Relaxed point defects in TeSe (P1)

Each is one defect in a periodic cell, named by the atoms that it adds and removes. Nearby atoms may have rearranged, and its site needn't be the most stable one. Unless it was free, the lattice is the bulk crystal's, which may come from another functional.

One interstitial Na atom (NaSe24Te24, charge +1), relaxed in HSE06:
49
Lattice="10.8462 -3.7906 0.0062 -1.976 -11.4612 0.0257 1.9919 3.6527 -10.9935" pbc="T T T"
Te 4.381 -7.809 -10.953
Te 8.665 -7.836 -10.961
Te 6.604 -4.252 -10.971
Te 10.723 -3.888 -10.951
Te 8.565 -0.099 -10.982
Te 2.034 -4.185 -10.944
Te 4.13 0.298 -10.9
Se 9.222 -10.719 -9.126
Se 2.729 -6.973 -9.104
Se 7.041 -7 -9.094
Se 11.32 -6.953 -9.138
Se 4.962 -3.329 -9.147
Se 9.017 -3.131 -9.133
Se 6.923 0.732 -9.128
Se 2.446 0.885 -9.025
Te 2.746 -8.831 -7.296
Te 7.059 -8.832 -7.255
Te 0.468 -4.958 -7.264
Te 9.082 -4.976 -7.301
Te 2.57 -1.086 -7.319
Te 6.875 -1.128 -7.306
Te 11.13 -1.1 -7.319
Te 4.8 -5.07 -7.241
Te 4.554 -7.885 -5.374
Te 10.801 -3.857 -5.37
Te 4.308 -0.096 -5.359
Te 6.623 -11.596 -5.313
Te 0.088 -7.82 -5.344
Te 8.76 -7.731 -5.305
Te 2.202 -3.887 -5.341
Te 6.504 -3.922 -5.329
Se 2.793 -7.2 -3.555
Se 0.584 -2.738 -3.603
Se 5.019 -10.687 -3.47
Se 9.351 -10.681 -3.475
Se 0.697 -10.614 -3.506
Se 7.108 -6.84 -3.482
Se 9.182 -2.97 -3.511
Se 4.878 -2.945 -3.52
Se 5.051 -12.357 -1.773
Se 9.29 -12.379 -1.81
Se 2.904 -8.835 -1.801
Se 7.205 -8.512 -1.803
Se 4.986 -4.598 -1.824
Se 9.228 -4.638 -1.819
Se 0.507 -4.219 -1.768
Se 2.718 -0.798 -1.829
Na 2.438 -6.076 -1.008
Te 8.867 -15.223 0.021

One interstitial Na atom (NaSe24Te24, atomic moments summing to 0.6 μB), relaxed in HSE06:
49
Lattice="10.8462 -3.7906 0.0062 -1.976 -11.4612 0.0257 1.9919 3.6527 -10.9935" pbc="T T T"
Te 2.131 -3.866 -10.95
Te 10.757 -3.924 -10.956
Te 6.612 -3.754 -10.976
Te 8.632 -0.14 -10.974
Te 2.098 3.599 -10.949
Na 4.58 -5.804 -10.031
Se 7.14 -7.046 -9.172
Se 6.895 0.713 -9.162
Se 9.277 -10.754 -9.097
Se 2.377 -7.174 -9.096
Se 11.319 -6.88 -9.077
Se 9.136 -3.058 -9.096
Se 4.851 -2.928 -9.101
Se 2.592 0.673 -9.134
Te 6.982 -8.824 -7.306
Te 9.084 -4.952 -7.298
Te 0.441 -4.934 -7.26
Te 2.574 -1.154 -7.288
Te 6.929 -1.071 -7.281
Te 11.237 -1.104 -7.282
Te 2.621 -8.829 -7.215
Te 4.807 -4.736 -7.188
Te 10.833 -3.956 -5.353
Te 6.693 -11.513 -5.315
Te 8.701 -7.762 -5.34
Te 0.14 -7.742 -5.305
Te 4.381 -7.682 -5.344
Te 2.095 -3.851 -5.277
Te 6.632 -3.834 -5.269
Te 4.292 -0.171 -5.304
Se 0.636 -10.698 -3.514
Se 9.314 -10.615 -3.456
Se 7.078 -6.789 -3.501
Se 2.8 -6.661 -3.519
Se 0.385 -3.033 -3.477
Se 9.238 -3.002 -3.493
Se 4.965 -2.945 -3.456
Se 5.066 -10.687 -3.445
Se 2.442 -0.993 -1.96
Se 5.322 -12.394 -1.82
Se 9.43 -12.277 -1.772
Se 7.122 -8.42 -1.784
Se 3.006 -8.286 -1.818
Se 0.526 -4.701 -1.796
Se 5.007 -4.63 -1.794
Se 9.217 -4.646 -1.786
Te 2.427 -12.043 -0.413
Te 6.865 -11.487 0.008
Te 2.2 -3.812 -0.022

One interstitial Na atom (NaSe24Te24, charge -1), relaxed in HSE06:
49
Lattice="10.8462 -3.7906 0.0062 -1.976 -11.4612 0.0257 1.9919 3.6527 -10.9935" pbc="T T T"
Te 6.51 -3.838 -10.957
Te 8.677 -0.172 -10.962
Te 9.015 -7.782 -10.903
Te 0.197 -7.721 -10.891
Te 2.212 -3.945 -10.911
Te 10.752 -3.903 -10.929
Na 4.722 -6.309 -10.195
Se 6.901 0.773 -9.211
Se 7.278 -6.993 -9.118
Se 9.118 -3.068 -9.08
Se 4.774 -3.033 -9.105
Se 2.626 0.689 -9.12
Se 9.225 -10.721 -9.049
Se 2.353 -7.003 -9.044
Se 11.405 -6.857 -9.039
Te 6.965 -8.771 -7.283
Te 9.14 -4.97 -7.293
Te 4.677 -4.926 -7.288
Te 11.201 -1.083 -7.272
Te 6.869 -0.983 -7.289
Te 2.599 -8.753 -7.244
Te 0.375 -4.9 -7.219
Te 2.616 -1.113 -7.244
Te 6.528 -3.99 -5.385
Te 6.665 -11.49 -5.297
Te 0.133 -7.687 -5.333
Te 8.701 -7.749 -5.31
Te 4.361 -7.649 -5.342
Te 10.846 -3.94 -5.341
Te 2.077 -3.884 -5.243
Te 4.22 -0.06 -5.184
Se 0.493 -10.499 -3.513
Se 7.061 -6.758 -3.477
Se 2.774 -6.651 -3.499
Se 5.068 -2.999 -3.453
Se 9.205 -3.013 -3.515
Se 5.091 -10.702 -3.374
Se 9.305 -10.597 -3.438
Se 0.351 -3.134 -3.449
Se 2.183 -0.757 -1.938
Se 7.128 -8.395 -1.756
Se 2.929 -8.336 -1.836
Se 5.054 -4.692 -1.784
Se 9.262 -4.598 -1.77
Se 5.458 -12.382 -1.726
Se 9.416 -12.254 -1.747
Se 0.542 -4.768 -1.749
Te 2.616 -12.217 -1.069
Te 2.227 -3.801 -0.01
